Relaxed surfaces of PaBN (Cmcm)

Miller indices refer to the conventional cell with roughly a = 3.7 Å, b = 12.1 Å, c = 3.4 Å. A slab's termination, or an adsorbate's site, needn't be the most stable one. Unless it was free, the lattice is the bulk crystal's, which may come from another functional.

A (010) slab (6 B, 6 N and 6 Pa atoms), relaxed in r2SCAN:
18
Lattice="3.3341 0 0 0 3.6787 0 0 0 31.1934" pbc="T T F"
N 2.501 0 7.764
Pa 0.834 1.839 8.143
B 2.501 0 9.276
B 0.834 0 10.088
Pa 2.501 1.839 11.272
N 0.834 0 11.606
N 2.501 1.839 13.669
Pa 0.834 0 13.996
B 2.501 1.839 15.189
B 0.834 1.839 16.004
Pa 2.501 0 17.197
N 0.834 1.839 17.525
N 2.501 0 19.587
Pa 0.834 1.839 19.921
B 2.501 0 21.105
B 0.834 0 21.917
Pa 2.501 1.839 23.051
N 0.834 0 23.429
